Relaxed structures from a DFT study of these cases, among others:
- the (311) surface of NiSi2 (Fm-3m)
- the (331) surface of NiSi2 (Fm-3m)
- the (100) surface of NiSi2 (Fm-3m)
- the (111) surface of NiSi2 (Fm-3m)
- the (310) surface of NiSi2 (Fm-3m)
- the (210) surface of NiSi2 (Fm-3m)
- the (221) surface of NiSi2 (Fm-3m)
- the (110) surface of NiSi2 (Fm-3m)

They can include metastable forms and reference structures, such as a clean host or a free molecule. Learned potentials proposed many of the starting structures, and made any amorphous part.

A slab (5 Ni and 10 Si atoms), relaxed in rev-vdW-DF2 with the first 3 atoms held:
15
Lattice="3.8448 0 0 -1.9224 3.3297 0 0 0 28" pbc="T T F"
Si 1.922 1.11 12.278
Ni 0 0 13.063
Si 0 2.22 13.848
Si 0.002 0.001 6.088
Ni 0.002 2.221 6.82
Si 1.924 1.111 7.535
Si -0.001 2.22 9.132
Ni 1.921 1.11 9.913
Si 3.844 0 10.712
Si 3.844 0 15.414
Ni -0.001 2.22 16.214
Si 1.922 1.11 16.994
Si 0 2.218 18.592
Ni 1.922 1.108 19.306
Si 1.922 3.328 20.039

A slab (5 Ni and 8 Si atoms), relaxed in rev-vdW-DF2 with the first 3 atoms held:
13
Lattice="3.8448 0 0 -1.9224 3.3297 0 0 0 26" pbc="T T F"
Si 1.922 1.11 11.494
Ni 0 0 12.278
Si 0 2.22 13.063
Ni -0.001 2.219 6.176
Si 1.921 1.109 6.723
Si -0.001 2.219 8.362
Ni 1.921 1.109 9.158
Si 1.921 3.329 9.924
Si 3.844 0 14.633
Ni -0.001 2.219 15.399
Si 1.922 1.11 16.196
Si 0 2.22 17.834
Ni 1.923 1.11 18.381

A slab (4 Ni and 10 Si atoms), relaxed in rev-vdW-DF2 with the first 2 atoms held:
14
Lattice="3.8448 0 0 -1.9224 3.3297 0 0 0 28" pbc="T T F"
Si 0 0 12.278
Si 1.922 1.11 13.848
Si 0.001 2.218 5.988
Si -1.921 3.328 7.223
Ni 0.001 2.219 8.364
Si 1.923 1.109 9.127
Si 0 2.22 10.666
Ni 1.922 1.11 11.506
Ni 0 0 14.621
Si 0 2.22 15.461
Si 0 0 17
Ni 0 2.219 17.763
Si 1.923 1.109 18.904
Si 0.001 2.218 20.139

A slab (6 Ni and 10 Si atoms), relaxed in rev-vdW-DF2 with the first 4 atoms held:
16
Lattice="3.8448 0 0 0 3.8448 0 0 0 27" pbc="T T F"
Ni 1.922 1.922 11.437
Si 1.922 0 12.797
Si 0 1.922 12.797
Ni 0 0 14.156
Ni 1.923 1.922 6.218
Si 1.922 0 7.345
Si 0 1.922 7.345
Ni 0 0 8.8
Si 1.922 0 10.088
Si 0 1.922 10.088
Si 1.923 0 15.506
Si 0 1.923 15.506
Ni 1.923 1.923 16.794
Si 1.923 0.001 18.249
Si 0 1.924 18.248
Ni 0.001 0.002 19.376

A slab (5 Ni and 12 Si atoms), relaxed in rev-vdW-DF2 with the first 5 atoms held:
17
Lattice="3.8448 0 0 0 3.8448 0 0 0 27" pbc="T T F"
Si 1.922 0 11.437
Si 0 1.922 11.437
Ni 1.922 1.922 12.797
Si 1.922 0 14.156
Si 0 1.922 14.156
Si 1.925 0.002 5.991
Si 0.002 1.925 5.991
Ni 1.924 1.924 7.507
Si 1.923 0.001 8.758
Si 0.001 1.923 8.758
Ni 0 0 10.119
Ni 0 0 15.474
Si 1.923 0 16.836
Si 0.002 1.922 16.836
Ni 1.925 1.922 18.086
Si 0.002 1.922 19.603
Si 1.926 3.844 19.603

A slab (8 Ni and 16 Si atoms), relaxed in rev-vdW-DF2 with the first 6 atoms held:
24
Lattice="3.8448 0 0 0 5.4374 0 0 0 27" pbc="T T F"
Ni 0 0 11.767
Si 1.922 1.359 11.767
Si 1.922 4.078 11.767
Si 0 1.359 13.69
Ni 1.922 2.719 13.69
Si 0 4.078 13.69
Si 3.84 1.276 5.985
Si 3.84 4.164 5.984
Ni 1.916 2.719 6.076
Si 1.918 1.35 7.879
Si 1.919 4.087 7.879
Ni 3.841 0 8.043
Ni 1.921 2.719 9.831
Si 3.843 1.375 9.865
Si 3.843 4.062 9.865
Ni 0.002 0 15.626
Si 1.924 1.343 15.592
Si 1.925 4.094 15.592
Ni 1.927 2.719 17.413
Si 0.004 1.369 17.578
Si 0.005 4.069 17.578
Ni 0.007 0 19.381
Si 1.927 1.445 19.473
Si 1.927 3.993 19.472

A slab (8 Ni and 16 Si atoms), relaxed in rev-vdW-DF2 with the first 6 atoms held:
24
Lattice="3.8448 0 0 -1.9224 6.3759 0 0 0 26" pbc="T T F"
Si 1.922 0.58 10.918
Ni 1.922 2.898 11.328
Si 1.922 5.217 11.738
Si 0 3.478 12.558
Ni 0 5.796 12.968
Si 1.922 1.739 13.377
Si 0.008 4.762 6.089
Ni 1.922 0.717 6.567
Si 1.925 3.099 6.663
Si 0 1.269 7.601
Ni 0 3.571 8.164
Si 0.002 5.873 8.463
Si 1.922 4.108 9.296
Ni 0.001 0.051 9.72
Si 0 2.352 10.089
Si 1.922 6.342 14.206
Ni 0 2.267 14.576
Si 0 4.585 14.999
Si 1.922 2.82 15.833
Ni 1.923 5.122 16.131
Si 0 1.047 16.695
Si 0.001 5.593 17.632
Ni 1.922 1.599 17.729
Si 1.923 3.931 18.207

A slab (9 Ni and 16 Si atoms), relaxed in rev-vdW-DF2 with the first 5 atoms held:
25
Lattice="3.8448 0 0 -1.9224 6.3759 0 0 0 27" pbc="T T F"
Si 0 2.318 11.328
Si 1.922 0.58 12.148
Ni 1.922 2.898 12.558
Si 1.922 5.217 12.968
Si 0 3.478 13.787
Ni 1.921 4.226 6.247
Si 0 0.118 6.475
Si -0.001 4.739 7.228
Ni 1.923 0.677 7.722
Si 1.923 2.952 8.075
Si 0 1.24 8.872
Ni 0 3.545 9.352
Si 0 5.853 9.682
Si 1.923 4.082 10.529
Ni 0 0.023 10.925
Ni 0 5.773 14.19
Si 1.922 1.714 14.586
Si 1.922 6.319 15.433
Ni 0 2.251 15.763
Si 0.001 4.556 16.244
Si 1.922 2.845 17.041
Ni 1.923 5.12 17.393
Si 0.002 1.059 17.887
Si 0.001 5.68 18.64
Ni 1.924 1.571 18.869

A slab (7 Ni and 16 Si atoms), relaxed in rev-vdW-DF2 with the first 5 atoms held:
23
Lattice="3.8448 0 0 -1.9224 6.3759 0 0 0 26" pbc="T T F"
Si 0 2.318 10.918
Si 1.922 0.58 11.738
Ni 1.922 2.898 12.148
Si 1.922 5.217 12.558
Si 0 3.478 13.377
Si 1.921 6.344 6.159
Si -0.002 4.657 6.765
Ni 1.921 0.665 7.316
Si 1.921 3.009 7.556
Si -0.001 1.243 8.47
Ni -0.002 3.545 8.95
Si 0 5.846 9.267
Si 1.92 4.082 10.115
Ni 0 0.02 10.52
Ni 0.001 5.776 13.775
Si 1.92 1.714 14.181
Si 1.923 6.326 15.028
Ni -0.003 2.25 15.346
Si -0.003 4.553 15.825
Si 1.921 2.787 16.739
Ni 1.918 5.13 16.978
Si -0.002 1.138 17.53
Si -0.003 5.828 18.136

A slab (11 Ni and 22 Si atoms), relaxed in rev-vdW-DF2 with the first 7 atoms held:
33
Lattice="3.8448 0 0 -1.9224 8.3796 0 0 0 27" pbc="T T F"
Ni 0 7.939 11.302
Si 0 0.882 11.613
Si 0 3.528 12.237
Ni 1.922 4.851 12.549
Si 0 6.174 12.861
Si 1.922 0.441 13.485
Ni 0 1.764 13.796
Si 1.923 2.311 6.112
Ni 0.001 3.614 6.46
Si 1.924 4.95 6.631
Si 1.923 7.397 7.177
Ni 1.923 0.384 7.532
Si 0.001 1.74 7.8
Si 0.002 4.449 8.523
Ni 1.925 5.737 8.928
Si 0.002 7.066 9.089
Si 1.922 1.29 9.69
Ni 0 2.621 10.042
Si 1.923 3.946 10.374
Si 1.923 6.633 11.019
Si 1.922 3.07 14.079
Si 1.922 5.757 14.724
Ni 0 7.082 15.056
Si 0 0.033 15.407
Si -0.002 2.637 16.009
Ni 1.921 3.966 16.17
Si -0.002 5.254 16.574
Si -0.003 7.963 17.297
Ni -0.003 0.94 17.565
Si 1.92 2.305 17.92
Si 1.919 4.753 18.466
Ni -0.003 6.089 18.637
Si 1.92 7.391 18.985

A slab (11 Ni and 20 Si atoms), relaxed in rev-vdW-DF2 with the first 7 atoms held:
31
Lattice="3.8448 0 0 -1.9224 8.3796 0 0 0 26" pbc="T T F"
Ni 0 7.939 10.99
Si 0 0.882 11.302
Si 0 3.528 11.925
Ni 1.922 4.851 12.237
Si 0 6.174 12.549
Si 1.922 0.441 13.173
Ni 0 1.764 13.485
Ni -0.001 3.683 6.221
Si 1.921 4.959 6.285
Si 1.922 7.371 6.884
Ni 1.922 0.307 7.31
Si 0 1.711 7.434
Si 0 4.414 8.256
Ni 1.922 5.687 8.629
Si 0 7.012 8.799
Si 1.922 1.312 9.332
Ni 0 2.608 9.775
Si 1.923 3.915 10.076
Si 1.922 6.63 10.7
Si 1.922 3.073 13.774
Si 1.922 5.787 14.398
Ni 0 7.095 14.7
Si 0 0.011 15.143
Si 0 2.69 15.675
Ni 1.923 4.015 15.845
Si 0 5.289 16.218
Si 0 7.991 17.041
Ni 0 1.016 17.164
Si 1.923 2.332 17.59
Si 1.925 4.743 18.189
Ni 0.003 6.019 18.253

A slab (10 Ni and 22 Si atoms), relaxed in rev-vdW-DF2 with the first 6 atoms held:
32
Lattice="3.8448 0 0 -1.9224 8.3796 0 0 0 27" pbc="T T F"
Si 1.922 6.615 11.613
Ni 0 7.939 11.925
Si 0 0.882 12.237
Si 0 3.528 12.861
Ni 1.922 4.851 13.173
Si 0 6.174 13.485
Si -0.001 8.07 5.997
Si 1.922 2.089 6.631
Ni -0.001 3.431 7.043
Si 1.921 4.798 7.194
Si 1.921 7.336 7.536
Ni 1.922 0.328 8.304
Si -0.001 1.677 8.49
Si 0.001 4.4 9.072
Ni 1.924 5.709 9.455
Si 0.001 6.99 9.769
Si 1.922 1.305 10.362
Ni 0 2.65 10.684
Si 1.923 3.961 10.987
Si 1.922 0.449 14.111
Ni 0 1.761 14.413
Si 1.923 3.106 14.737
Si 1.922 5.8 15.329
Ni 0 7.08 15.643
Si 0 0.011 16.025
Si 0.001 2.734 16.608
Ni 1.924 4.082 16.793
Si 0.003 5.454 17.562
Si 0.003 7.993 17.905
Ni 0.003 0.981 18.054
Si 1.924 2.321 18.466
Si 1.928 4.72 19.102

A slab (11 Ni and 20 Si atoms), relaxed in rev-vdW-DF2 with the first 7 atoms held:
31
Lattice="5.4374 0 0 -2.7187 6.0792 0 0 0 26" pbc="T T F"
Ni 0 3.647 10.863
Si -1.359 5.471 11.471
Si 1.359 5.471 11.471
Ni 2.719 1.216 12.079
Si -1.359 3.04 12.687
Si 1.359 3.04 12.687
Ni 2.719 4.863 13.295
Ni 0 1.561 6.25
Si 1.511 3.169 6.66
Si 3.927 3.17 6.66
Ni 0 4.88 7.309
Si 1.402 0.668 7.753
Si 4.036 0.668 7.754
Ni 2.719 2.46 8.62
Si -1.363 4.282 9.04
Si 1.364 4.282 9.04
Ni 0 0.019 9.655
Si 1.336 1.826 10.278
Si 4.102 1.826 10.278
Si 1.335 0.606 13.88
Si 4.102 0.605 13.88
Ni 0 2.412 14.504
Si -1.355 4.229 15.119
Si 1.355 4.229 15.119
Ni 0 6.05 15.538
Si 1.401 1.763 16.405
Si 4.036 1.764 16.405
Ni 2.718 3.631 16.849
Si -1.208 5.341 17.499
Si 1.208 5.342 17.498
Ni 0 0.871 17.908

A slab (10 Ni and 22 Si atoms), relaxed in rev-vdW-DF2 with the first 8 atoms held:
32
Lattice="5.4374 0 0 -2.7187 6.0792 0 0 0 26" pbc="T T F"
Si 1.359 1.824 10.863
Si 4.078 1.824 10.863
Ni 0 3.647 11.471
Si -1.359 5.471 12.079
Si 1.359 5.471 12.079
Ni 2.719 1.216 12.687
Si -1.359 3.04 13.295
Si 1.359 3.04 13.295
Si -1.261 5.548 6.092
Si 1.262 5.549 6.092
Ni 0.001 1.267 6.708
Si 1.437 3.142 7.021
Si 4.002 3.142 7.021
Ni 0.001 4.898 8.023
Si 1.366 0.653 8.444
Si 4.072 0.653 8.444
Ni 2.719 2.475 9.055
Si -1.376 4.259 9.676
Si 1.377 4.259 9.676
Ni 0 0.021 10.289
Ni 2.719 4.843 13.87
Si 1.342 0.605 14.482
Si 4.095 0.604 14.482
Ni 0 2.388 15.103
Si -1.353 4.211 15.715
Si 1.352 4.211 15.715
Ni -0.001 6.044 16.136
Si 1.281 1.721 17.138
Si 4.155 1.722 17.138
Ni 2.718 3.596 17.451
Si -1.261 5.393 18.067
Si 1.261 5.394 18.067

A slab (12 Ni and 24 Si atoms), relaxed in rev-vdW-DF2 with the first 6 atoms held:
36
Lattice="3.8448 0 0 0 9.4178 0 0 0 26" pbc="T T F"
Ni 1.922 0 11.55
Si 1.922 2.354 11.55
Si 1.922 7.063 11.55
Si 0 0.785 12.659
Ni 0 3.139 12.659
Si 0 5.494 12.659
Si 0.007 0.887 6.076
Si 0.001 5.57 6.08
Ni 0.006 3.219 6.196
Si 1.926 8.838 6.916
Si 1.928 4.068 7.054
Ni 1.923 6.463 7.143
Si 0.001 7.177 8.205
Ni 0.001 0.084 8.339
Si 0.001 2.405 8.261
Si 1.924 0.85 9.345
Si 1.924 5.578 9.272
Ni 1.924 3.226 9.356
Ni 0 6.295 10.449
Si 0 8.646 10.447
Si 0.001 3.958 10.452
Si 1.923 3.911 13.762
Ni 1.922 6.262 13.759
Si 1.922 8.599 13.757
Si 3.844 2.289 14.864
Si 0 6.979 14.937
Ni 3.844 9.332 14.852
Si 1.921 0.735 15.948
Ni 1.922 3.056 15.87
Si 1.922 5.381 16.004
Ni 3.844 6.094 17.066
Si 3.844 8.49 17.154
Si 3.843 3.719 17.292
Ni 1.921 9.339 18.012
Si 1.918 2.254 18.133
Si 1.921 6.989 18.129

A slab (15 Ni and 28 Si atoms), relaxed in rev-vdW-DF2 with the first 11 atoms held:
43
Lattice="3.8448 0 0 0 11.5344 0 0 0 26" pbc="T T F"
Si 1.922 0 10.984
Si 0 5.767 10.984
Ni 1.922 7.049 11.437
Si 1.922 2.563 11.89
Si 0 8.33 11.89
Ni 0 3.845 12.344
Si 1.922 5.126 12.797
Si 0 10.894 12.797
Ni 1.922 0.641 13.25
Si 0 1.922 13.703
Si 1.922 7.69 13.703
Ni 1.92 3.337 6.233
Si 3.843 4.6 6.402
Si 1.922 10.252 6.549
Ni 3.844 11.468 7.015
Si 1.922 1.271 7.277
Si 3.844 6.925 7.257
Ni 1.921 8.237 7.785
Si 3.844 9.525 8.199
Si 1.923 3.852 8.334
Ni 0 5.088 8.823
Si 3.844 0.659 9.127
Si 1.922 6.391 9.143
Ni 1.922 1.906 9.668
Si 1.922 8.941 10.016
Si 0 3.17 10.095
Ni 0 10.235 10.503
Ni 0 8.989 14.184
Si 0 4.52 14.592
Si 1.922 10.283 14.671
Ni 1.922 5.784 15.019
Si 1.922 1.298 15.545
Si 3.844 7.03 15.56
Ni 0 2.601 15.864
Si 1.922 3.838 16.353
Si 0 9.699 16.488
Ni 1.922 10.987 16.902
Si 3.844 0.765 17.431
Si 1.922 6.419 17.411
Ni 3.844 7.756 17.672
Si 1.922 8.972 18.137
Si 3.843 3.09 18.285
Ni 1.921 4.352 18.454

A slab (14 Ni and 30 Si atoms), relaxed in rev-vdW-DF2 with the first 10 atoms held:
44
Lattice="3.8448 0 0 0 11.5344 0 0 0 26" pbc="T T F"
Ni 0 10.253 10.984
Si 1.922 0 11.437
Si 0 5.767 11.437
Ni 1.922 7.049 11.89
Si 1.922 2.563 12.344
Si 0 8.33 12.344
Ni 0 3.845 12.797
Si 1.922 5.126 13.25
Si 0 10.894 13.25
Ni 1.922 0.641 13.703
Si 1.927 7.817 5.976
Si 0 1.928 6.126
Ni 1.923 3.169 6.596
Si 1.922 10.143 6.845
Si 0.001 4.478 6.889
Si 0.003 6.953 7.425
Ni 0 11.451 7.369
Si 1.922 1.204 7.767
Ni 1.924 8.235 8.345
Si 1.923 3.866 8.72
Si 0.001 9.549 8.693
Ni 0 5.126 9.217
Si 0 0.601 9.586
Si 1.923 6.374 9.643
Ni 1.922 1.905 10.064
Si 0 3.183 10.518
Si 1.923 8.95 10.511
Si 0 1.944 14.177
Si 1.923 7.71 14.17
Ni 0 8.989 14.624
Si 0 4.519 15.045
Si 1.923 10.293 15.101
Ni 1.922 5.768 15.47
Si 1.922 1.345 15.994
Si 0 7.028 15.967
Ni 3.844 2.659 16.343
Si 0.001 9.69 16.92
Si 1.919 3.941 17.262
Ni 1.923 10.977 17.319
Si 0.001 0.75 17.842
Si 1.922 6.416 17.799
Ni 0 7.724 18.091
Si 1.923 8.965 18.562
Si 3.839 3.076 18.711

A slab (15 Ni and 30 Si atoms), relaxed in rev-vdW-DF2 with the first 9 atoms held:
45
Lattice="5.4374 0 0 0 8.5972 0 0 0 26" pbc="T T F"
Ni 2.719 0.86 11.158
Si 1.359 5.158 11.158
Si 4.078 5.158 11.158
Si 1.359 2.579 12.018
Si 4.078 2.579 12.018
Ni 0 6.878 12.018
Si 1.359 0 12.878
Si 4.078 0 12.878
Ni 2.719 4.299 12.878
Si 1.489 3.5 6.098
Si 3.948 3.5 6.098
Ni 2.719 8.073 6.382
Si 1.251 1.129 6.717
Si 4.186 1.129 6.718
Ni 0 5.075 6.934
Si 1.327 6.87 7.649
Si 4.11 6.87 7.648
Ni 2.719 2.647 7.984
Ni 0 0.044 8.628
Si 1.368 4.372 8.609
Si 4.069 4.372 8.609
Si 1.34 1.723 9.482
Si 4.098 1.723 9.482
Ni 2.719 6.062 9.488
Ni 0 3.468 10.323
Si 1.357 7.757 10.277
Si 4.081 7.757 10.277
Ni 0 1.69 13.714
Si 1.357 5.999 13.759
Si 4.08 5.999 13.759
Ni 2.719 7.693 14.548
Si 1.34 3.436 14.554
Si 4.098 3.436 14.554
Si 1.368 0.787 15.428
Si 4.069 0.787 15.428
Ni 0 5.114 15.407
Ni 2.719 2.512 16.053
Si 1.327 6.885 16.388
Si 4.111 6.885 16.388
Ni 0 0.084 17.102
Si 1.251 4.03 17.319
Si 4.187 4.03 17.319
Ni 2.719 5.683 17.654
Si 1.489 1.659 17.938
Si 3.949 1.659 17.938
